Relaxed structures from a DFT study of HBr adsorbed on bare NiAl(110)

They can include metastable forms and reference structures, such as a clean host or a free molecule. Learned potentials proposed many of the starting structures, and made any amorphous part.

A slab (Al32BrHNi32), relaxed in r2SCAN+rVV10 with the first 32 atoms held:
66
Lattice="11.4299 0 0 -5.7149 8.0822 0 0 0 23" pbc="T T F"
Al 1.429 0 5
Al 4.286 0 5
Al 7.144 0 5
Al 10.001 0 5
Ni 0 2.021 5
Ni 2.857 2.021 5
Ni 5.715 2.021 5
Ni 8.572 2.021 5
Al -1.429 4.041 5
Al 1.429 4.041 5
Al 4.286 4.041 5
Al 7.144 4.041 5
Ni -2.857 6.062 5
Ni 0 6.062 5
Ni 2.857 6.062 5
Ni 5.715 6.062 5
Ni 0 0 7.021
Ni 2.857 0 7.021
Ni 5.715 0 7.021
Ni 8.572 0 7.021
Al -1.429 2.021 7.021
Al 1.429 2.021 7.021
Al 4.286 2.021 7.021
Al 7.144 2.021 7.021
Ni -2.857 4.041 7.021
Ni 0 4.041 7.021
Ni 2.857 4.041 7.021
Ni 5.715 4.041 7.021
Al -4.286 6.062 7.021
Al -1.429 6.062 7.021
Al 1.429 6.062 7.021
Al 4.286 6.062 7.021
Al 1.429 0 9.04
Al 7.144 0.001 9.04
Al 10 0.002 9.041
Ni 0.001 2.021 9.015
Ni 2.857 2.02 9.013
Ni 5.714 2.022 9.013
Ni 8.572 2.022 9.015
Al -1.428 4.042 9.043
Al 1.429 4.041 9.043
Al 4.284 4.042 9.039
Al 7.142 4.041 9.046
Ni -2.858 6.061 9.015
Ni 0.001 6.062 9.015
Ni 2.857 6.062 9.014
Ni 5.714 6.061 9.012
Al -1.429 8.08 9.041
Ni 0.001 0.002 10.944
Ni 8.57 0.003 10.945
Ni -2.857 4.041 10.946
Ni 0.003 4.041 10.947
Ni 2.862 4.041 10.947
Ni -2.861 8.079 10.945
Ni 0.002 8.08 10.943
Ni 5.695 4.041 10.959
Al -1.429 2.022 11.145
Al 1.43 2.021 11.146
Al 4.284 2.01 11.135
Al 7.141 2.022 11.143
Al -1.429 6.061 11.145
Al 1.43 6.062 11.147
Al 4.284 6.073 11.135
Al 7.14 6.06 11.142
H 5.165 4.043 13.113
Br 5.167 4.025 14.579

A slab (Al32BrHNi32), relaxed in r2SCAN+rVV10 with the first 32 atoms held:
66
Lattice="11.4299 0 0 -5.7149 8.0822 0 0 0 23" pbc="T T F"
Al 1.429 0 5
Al 4.286 0 5
Al 7.144 0 5
Al 10.001 0 5
Ni 0 2.021 5
Ni 2.857 2.021 5
Ni 5.715 2.021 5
Ni 8.572 2.021 5
Al -1.429 4.041 5
Al 1.429 4.041 5
Al 4.286 4.041 5
Al 7.144 4.041 5
Ni -2.857 6.062 5
Ni 0 6.062 5
Ni 2.857 6.062 5
Ni 5.715 6.062 5
Ni 0 0 7.021
Ni 2.857 0 7.021
Ni 5.715 0 7.021
Ni 8.572 0 7.021
Al -1.429 2.021 7.021
Al 1.429 2.021 7.021
Al 4.286 2.021 7.021
Al 7.144 2.021 7.021
Ni -2.857 4.041 7.021
Ni 0 4.041 7.021
Ni 2.857 4.041 7.021
Ni 5.715 4.041 7.021
Al -4.286 6.062 7.021
Al -1.429 6.062 7.021
Al 1.429 6.062 7.021
Al 4.286 6.062 7.021
Al 1.426 0.01 9.039
Al 4.289 0.004 9.035
Al 7.146 0.009 9.04
Al 9.999 0.015 8.992
Ni -0.009 2.019 9.025
Ni 2.852 2.04 9.029
Ni 5.726 2.04 9.034
Ni 8.579 2.016 9.029
Al 4.289 4.046 9.04
Al -1.429 4.055 9.034
Ni -2.853 6.071 9.008
Ni -0.003 6.073 9.009
Al 1.429 4.049 9.052
Al 7.143 4.05 9.054
Ni 2.865 6.07 9.064
Ni 5.706 6.072 9.063
Ni 2.847 0.011 10.946
Ni 5.728 0.014 10.95
Ni 8.631 0.021 10.97
Ni 11.37 0.024 10.966
Ni 2.838 4.02 10.982
Ni 5.737 4.027 10.988
Ni -2.843 4.069 10.953
Ni -0.012 4.068 10.951
Al 1.408 2.023 11.131
Al 4.287 1.956 11.07
Al 7.166 2.024 11.14
Al -1.43 2.093 11.127
Al -4.252 6.092 11.105
Al -1.426 6.088 11.147
Al 1.396 6.094 11.11
Al 4.285 6.105 11.091
H 10.002 0.064 11.937
Br 4.284 4.558 13.057

A slab (Al32BrHNi32), relaxed in rev-vdW-DF2 with the first 32 atoms held:
66
Lattice="11.5225 0 0 -5.7612 8.1476 0 0 0 23.1863" pbc="T T F"
Al 1.441 0 5.04
Al 4.321 0 5.04
Al 7.202 0 5.04
Al 10.082 0 5.04
Ni 0 2.037 5.04
Ni 2.88 2.037 5.04
Ni 5.761 2.037 5.04
Ni 8.641 2.037 5.04
Al -1.441 4.074 5.04
Al 1.441 4.074 5.04
Al 4.321 4.074 5.04
Al 7.202 4.074 5.04
Ni -2.88 6.111 5.04
Ni 0 6.111 5.04
Ni 2.88 6.111 5.04
Ni 5.761 6.111 5.04
Ni 0 0 7.078
Ni 2.88 0 7.078
Ni 5.761 0 7.078
Ni 8.641 0 7.078
Al -1.441 2.037 7.078
Al 1.441 2.037 7.078
Al 4.321 2.037 7.078
Al 7.202 2.037 7.078
Ni -2.88 4.074 7.078
Ni 0 4.074 7.078
Ni 2.88 4.074 7.078
Ni 5.761 4.074 7.078
Al -4.321 6.111 7.078
Al -1.441 6.111 7.078
Al 1.441 6.111 7.078
Al 4.321 6.111 7.078
Al 1.44 0 9.117
Al 4.321 0 9.117
Al 7.202 0 9.117
Al 10.081 0 9.116
Ni 0 2.036 9.084
Ni 2.88 2.037 9.082
Ni 5.761 2.04 9.082
Ni 8.643 2.038 9.083
Al -1.439 4.074 9.117
Al 1.439 4.074 9.117
Al 4.32 4.074 9.119
Al 7.203 4.074 9.119
Ni -2.88 6.111 9.082
Ni 0 6.112 9.084
Ni 2.88 6.111 9.083
Ni 5.761 6.108 9.082
Ni -0.001 0.001 11.036
Ni 2.881 0 11.038
Ni 5.762 0 11.036
Ni 8.642 0 11.039
Ni -2.878 4.074 11.037
Ni 0 4.074 11.04
Ni 2.878 4.074 11.037
Ni 5.761 4.074 11.055
Al -1.441 2.037 11.247
Al 1.44 2.037 11.246
Al 4.32 2.034 11.239
Al 7.203 2.034 11.24
Al -4.32 6.115 11.239
Al -1.44 6.112 11.246
Al 1.44 6.112 11.247
Al 4.319 6.115 11.24
H 5.757 4.076 13.153
Br 5.749 4.081 14.648

A slab (Al32BrHNi32), relaxed in vdW-DF2 with the first 32 atoms held:
66
Lattice="11.7522 0 0 -5.8761 8.3101 0 0 0 23.6486" pbc="T T F"
Al 1.469 0 5.141
Al 4.407 0 5.141
Al 7.346 0 5.141
Al 10.283 0 5.141
Ni 0 2.078 5.141
Ni 2.938 2.078 5.141
Ni 5.876 2.078 5.141
Ni 8.814 2.078 5.141
Al -1.469 4.155 5.141
Al 1.469 4.155 5.141
Al 4.407 4.155 5.141
Al 7.346 4.155 5.141
Ni -2.938 6.233 5.141
Ni 0 6.233 5.141
Ni 2.938 6.233 5.141
Ni 5.876 6.233 5.141
Ni 0 0 7.219
Ni 2.938 0 7.219
Ni 5.876 0 7.219
Ni 8.814 0 7.219
Al -1.469 2.078 7.219
Al 1.469 2.078 7.219
Al 4.407 2.078 7.219
Al 7.346 2.078 7.219
Ni -2.938 4.155 7.219
Ni 0 4.155 7.219
Ni 2.938 4.155 7.219
Ni 5.876 4.155 7.219
Al -4.407 6.233 7.219
Al -1.469 6.233 7.219
Al 1.469 6.233 7.219
Al 4.407 6.233 7.219
Al 1.469 0.001 9.31
Al 4.407 0 9.31
Al 7.346 0 9.31
Al 10.283 0.001 9.31
Ni 0 2.078 9.253
Ni 2.938 2.078 9.252
Ni 5.876 2.079 9.251
Ni 8.814 2.079 9.253
Al -1.468 4.155 9.311
Al 1.468 4.155 9.311
Al 4.408 4.155 9.314
Al 7.344 4.155 9.314
Ni -2.938 6.232 9.252
Ni 0 6.233 9.253
Ni 2.938 6.232 9.252
Ni 5.876 6.231 9.251
Ni -0.001 0.002 11.276
Ni 2.938 0 11.277
Ni 8.814 0 11.278
Ni -2.937 4.155 11.277
Ni 0 4.155 11.279
Ni 2.936 4.155 11.277
Ni 5.876 4.155 11.298
Ni 0 8.309 11.276
Al -1.469 2.078 11.48
Al 1.469 2.078 11.479
Al 4.407 2.074 11.471
Al 7.346 2.074 11.472
Al -4.407 6.237 11.471
Al -1.469 6.233 11.479
Al 1.469 6.233 11.48
Al 4.406 6.237 11.472
H 5.874 4.156 13.715
Br 5.871 4.156 15.184

A slab (Al32BrHNi32), relaxed in rev-vdW-DF2 with the first 32 atoms held:
66
Lattice="11.5225 0 0 -5.7612 8.1476 0 0 0 23.1863" pbc="T T F"
Al 1.441 0 5.04
Al 4.321 0 5.04
Al 7.202 0 5.04
Al 10.082 0 5.04
Ni 0 2.037 5.04
Ni 2.88 2.037 5.04
Ni 5.761 2.037 5.04
Ni 8.641 2.037 5.04
Al -1.441 4.074 5.04
Al 1.441 4.074 5.04
Al 4.321 4.074 5.04
Al 7.202 4.074 5.04
Ni -2.88 6.111 5.04
Ni 0 6.111 5.04
Ni 2.88 6.111 5.04
Ni 5.761 6.111 5.04
Ni 0 0 7.078
Ni 2.88 0 7.078
Ni 5.761 0 7.078
Ni 8.641 0 7.078
Al -1.441 2.037 7.078
Al 1.441 2.037 7.078
Al 4.321 2.037 7.078
Al 7.202 2.037 7.078
Ni -2.88 4.074 7.078
Ni 0 4.074 7.078
Ni 2.88 4.074 7.078
Ni 5.761 4.074 7.078
Al -4.321 6.111 7.078
Al -1.441 6.111 7.078
Al 1.441 6.111 7.078
Al 4.321 6.111 7.078
Al 1.433 0.001 9.118
Al 4.311 0.009 9.103
Al 7.21 0.02 9.12
Al 10.09 0.005 9.066
Ni -0.007 2.05 9.112
Ni 5.765 2.036 9.094
Ni 8.651 2.026 9.096
Ni 2.876 2.057 9.106
Al -1.444 4.092 9.125
Al 1.441 4.087 9.113
Al 4.324 4.065 9.125
Al 7.205 4.073 9.105
Ni -2.893 6.122 9.078
Ni 0.008 6.116 9.126
Ni 2.884 6.114 9.138
Ni 5.762 6.122 9.082
Ni 2.876 0.004 11.042
Ni 5.744 0.023 11.029
Ni 5.801 4.069 11.044
Ni 8.61 4.098 11.045
Ni 8.736 0.025 11.066
Ni 11.447 0.012 11.076
Ni 2.895 4.048 11.07
Ni -0.01 4.079 11.062
Al 1.434 1.967 11.174
Al 4.337 2.035 11.248
Al -1.458 2.116 11.209
Al 4.363 6.048 11.171
Al -4.32 6.128 11.243
Al -1.476 6.138 11.216
Al 1.442 6.238 11.212
Al 7.206 2.032 11.253
H 4.323 7.848 12.037
Br 1.45 4.609 13.162

A slab (Al32BrHNi32), relaxed in vdW-DF2 with the first 32 atoms held:
66
Lattice="11.7522 0 0 -5.8761 8.3101 0 0 0 23.6486" pbc="T T F"
Al 1.469 0 5.141
Al 4.407 0 5.141
Al 7.346 0 5.141
Al 10.283 0 5.141
Ni 0 2.078 5.141
Ni 2.938 2.078 5.141
Ni 5.876 2.078 5.141
Ni 8.814 2.078 5.141
Al -1.469 4.155 5.141
Al 1.469 4.155 5.141
Al 4.407 4.155 5.141
Al 7.346 4.155 5.141
Ni -2.938 6.233 5.141
Ni 0 6.233 5.141
Ni 2.938 6.233 5.141
Ni 5.876 6.233 5.141
Ni 0 0 7.219
Ni 2.938 0 7.219
Ni 5.876 0 7.219
Ni 8.814 0 7.219
Al -1.469 2.078 7.219
Al 1.469 2.078 7.219
Al 4.407 2.078 7.219
Al 7.346 2.078 7.219
Ni -2.938 4.155 7.219
Ni 0 4.155 7.219
Ni 2.938 4.155 7.219
Ni 5.876 4.155 7.219
Al -4.407 6.233 7.219
Al -1.469 6.233 7.219
Al 1.469 6.233 7.219
Al 4.407 6.233 7.219
Ni 2.932 2.068 9.246
Ni -2.95 6.234 9.241
Ni -0.01 2.058 9.257
Ni 5.88 2.078 9.251
Ni 8.83 2.063 9.26
Al 1.468 4.147 9.3
Al 4.414 4.134 9.285
Al 7.348 4.146 9.294
Al -1.476 4.169 9.287
Ni 0.021 6.239 9.308
Ni 2.933 6.233 9.341
Ni 5.869 6.231 9.257
Al -4.419 8.307 9.321
Al -1.483 8.308 9.296
Al 1.483 8.309 9.348
Al 4.419 8.299 9.254
Ni 5.826 0.001 11.248
Ni 2.951 4.131 11.239
Ni -0.009 4.177 11.239
Ni 2.911 0 11.276
Ni 8.944 0.045 11.282
Ni 11.703 0.018 11.319
Ni 5.899 4.123 11.263
Ni 8.798 4.166 11.264
Al -1.459 2.173 11.443
Al 4.448 6.125 11.422
Al 1.464 2.081 11.475
Al 4.401 2.067 11.488
Al 7.348 2.058 11.466
Al -1.508 6.237 11.457
Al 7.345 6.226 11.466
Al 1.466 6.232 11.68
H 4.436 7.831 12.238
Br 1.561 6.352 14.08
